Relaxed structures: F-43m TiPtGe(110) on P4mm BaTiO3(100)

2 cells of TiPtGe(110) on 3 of BaTiO3(100), with [1-10] along [001]; the film is strained by +0.5% and −3.8% in the plane and +1.4% along its normal. The learned potential PET-MAD placed the film on the substrate, for up to three pairs of terminations. DFT then relaxed up to 6 Å on each side of the interface, with the rest of the substrate held and the rest of the film rigid, and the same atoms of each slab alone.

The strained slab of F-43m TiPtGe(110) alone (22 Ge, 22 Pt and 22 Ti atoms), relaxed in r2SCAN+rVV10:
66
Lattice="0 4.0379 0 -11.9285 0 0 0 0 34.56" pbc="T T F"
Ge -8.514 3.998 6.546
Ge -2.55 3.998 6.546
Ti -11.282 3.999 6.695
Ti -5.318 3.999 6.695
Pt -6.889 1.98 6.775
Pt -0.925 1.98 6.775
Ge -11.405 1.977 8.798
Ti -8.373 1.977 8.754
Ge -5.44 1.977 8.798
Ti -2.409 1.977 8.754
Pt -9.92 3.996 8.803
Pt -3.956 3.996 8.803
Pt -6.906 1.976 10.905
Pt -0.942 1.976 10.905
Ti -11.358 3.995 10.914
Ge -8.44 3.995 10.903
Ti -5.394 3.995 10.914
Ge -2.476 3.995 10.903
Ge -11.421 1.975 13.025
Ti -8.373 1.975 13.024
Ge -5.457 1.975 13.025
Ti -2.409 1.975 13.024
Pt -9.891 3.994 13.024
Pt -3.927 3.994 13.024
Pt -6.909 1.975 15.151
Pt -0.945 1.975 15.151
Ti -11.355 3.994 15.151
Ge -8.439 3.994 15.152
Ti -5.391 3.994 15.151
Ge -2.475 3.994 15.152
Ge -11.421 1.975 17.28
Ti -8.373 1.975 17.279
Ge -5.457 1.975 17.28
Ti -2.409 1.975 17.279
Pt -9.891 3.994 17.279
Pt -3.927 3.994 17.279
Pt -6.909 1.975 19.406
Pt -0.945 1.975 19.406
Ti -11.355 3.994 19.406
Ge -8.439 3.994 19.407
Ti -5.391 3.994 19.406
Ge -2.475 3.994 19.407
Ge -11.421 1.975 21.534
Ti -8.373 1.975 21.533
Ge -5.457 1.975 21.534
Ti -2.409 1.975 21.533
Pt -9.891 3.994 21.533
Pt -3.927 3.994 21.533
Ti -11.353 3.996 23.64
Ge -8.435 3.996 23.648
Ti -5.388 3.996 23.64
Ge -2.471 3.996 23.648
Pt -6.906 1.978 23.661
Pt -0.941 1.978 23.661
Pt -9.905 4 25.748
Pt -3.94 4 25.748
Ge -11.399 1.98 25.758
Ti -8.379 1.981 25.807
Ge -5.434 1.98 25.758
Ti -2.414 1.981 25.807
Pt -6.924 1.988 27.781
Pt -0.959 1.988 27.781
Ti -11.318 4.008 27.876
Ti -5.354 4.008 27.876
Ge -8.517 4.002 28.007
Ge -2.553 4.002 28.007

The interface (15 Ba, 22 Ge, 45 O, 22 Pt and 37 Ti atoms), relaxed in r2SCAN+rVV10:
141
Lattice="0 4.0379 0 -11.9285 0 0 0 0 56" pbc="T T F"
O -11.832 1.929 6.867
O -7.856 1.929 6.867
O -3.88 1.929 6.867
O -9.893 3.887 6.889
O -5.917 3.887 6.889
O -1.941 3.887 6.889
Ti -10.016 2.096 7
Ti -6.04 2.096 7
Ti -2.064 2.096 7
Ba -7.971 0.009 8.8
Ba -3.995 0.009 8.8
Ba -0.019 0.009 8.8
O -9.918 1.966 8.88
O -5.942 1.966 8.88
O -1.965 1.966 8.88
O -11.88 1.962 10.867
O -7.904 1.962 10.867
O -3.928 1.962 10.867
Ti -10.009 2.101 10.885
Ti -6.033 2.101 10.885
Ti -2.057 2.101 10.885
O -9.921 3.935 10.87
O -5.945 3.935 10.87
O -1.969 3.935 10.87
Ba -7.952 0.013 12.853
Ba -3.976 0.013 12.853
Ba 0 0.013 12.853
O -9.94 1.974 12.853
O -5.964 1.974 12.853
O -1.988 1.974 12.853
O -7.952 1.974 14.841
O -3.976 1.974 14.841
O 0 1.974 14.841
Ti -9.94 2.087 14.841
Ti -5.964 2.087 14.841
Ti -1.988 2.087 14.841
O -9.94 3.953 14.841
O -5.964 3.953 14.841
O -1.988 3.953 14.841
Ba -7.952 0.013 16.829
Ba -3.976 0.013 16.829
Ba 0 0.013 16.829
O -9.94 1.974 16.829
O -5.964 1.974 16.829
O -1.988 1.974 16.829
O -7.952 1.974 18.817
O -3.976 1.974 18.817
O 0 1.974 18.817
Ti -9.94 2.087 18.817
Ti -5.964 2.087 18.817
Ti -1.988 2.087 18.817
O -9.94 3.953 18.817
O -5.964 3.953 18.817
O -1.988 3.953 18.817
Ba -7.923 0.007 20.815
Ba -3.938 0.003 20.811
Ba -0.081 0.006 20.802
O -1.985 1.969 20.775
O -9.884 1.996 20.872
O -6.024 1.998 20.922
Ti -9.963 2.048 22.673
Ti -5.931 2.016 22.775
O -2.007 3.975 22.769
O -11.827 1.975 22.874
O -4.047 1.984 22.869
Ti -2.037 2.043 22.868
O -9.92 3.974 23.007
O -5.98 3.995 22.974
O -7.992 1.974 23.079
O -1.992 1.967 24.642
Ba -7.867 4.008 24.853
Ba -0.143 4.017 24.864
Ba -3.891 4.021 24.993
O -5.902 1.994 25.468
O -11.01 1.996 26.272
Ti -5.803 1.997 27.337
Ge -3.065 1.998 27.733
Ti -11.878 1.997 27.819
Pt -7.325 4.016 27.908
Pt -1.482 4.016 27.905
Ge -8.713 1.997 27.999
Pt -10.371 1.998 29.91
Pt -4.426 1.999 29.937
Ge -11.892 4.017 29.937
Ti -8.875 4.017 29.934
Ge -5.874 4.018 29.908
Ti -2.921 4.018 29.879
Ti -11.855 1.998 32.027
Ti -5.882 1.999 32.014
Ge -2.975 1.999 32.033
Pt -7.405 4.018 32.029
Pt -1.439 4.018 32.032
Ge -8.931 1.998 32.053
Pt -10.391 1.999 34.148
Pt -4.426 1.999 34.148
Ge -11.921 4.017 34.149
Ti -8.872 4.017 34.148
Ge -5.957 4.017 34.149
Ti -2.908 4.017 34.148
Ti -11.854 1.998 36.275
Ge -8.939 1.998 36.276
Ti -5.89 1.998 36.275
Ge -2.975 1.998 36.276
Pt -7.409 4.018 36.275
Pt -1.444 4.018 36.275
Pt -10.391 1.999 38.402
Pt -4.426 1.999 38.402
Ge -11.921 4.017 38.403
Ti -8.872 4.017 38.402
Ge -5.957 4.017 38.403
Ti -2.908 4.017 38.402
Ti -11.854 1.998 40.53
Ge -8.939 1.998 40.53
Ti -5.89 1.998 40.53
Ge -2.975 1.998 40.53
Pt -7.409 4.018 40.53
Pt -1.444 4.018 40.53
Pt -10.391 1.999 42.657
Pt -4.426 1.999 42.657
Ge -11.921 4.017 42.658
Ti -8.872 4.017 42.657
Ge -5.957 4.017 42.658
Ti -2.908 4.017 42.657
Ti -11.852 2.001 44.763
Ge -8.935 2 44.771
Ti -5.888 2.001 44.763
Ge -2.97 2 44.771
Pt -7.405 4.021 44.784
Pt -1.441 4.021 44.784
Pt -10.404 2.004 46.871
Pt -4.44 2.004 46.871
Ge -11.898 4.023 46.882
Ti -8.878 4.024 46.931
Ge -5.934 4.023 46.882
Ti -2.914 4.024 46.931
Pt -7.423 4.031 48.905
Pt -1.459 4.031 48.905
Ti -11.817 2.012 49
Ti -5.853 2.012 49
Ge -9.016 2.006 49.131
Ge -3.052 2.006 49.131
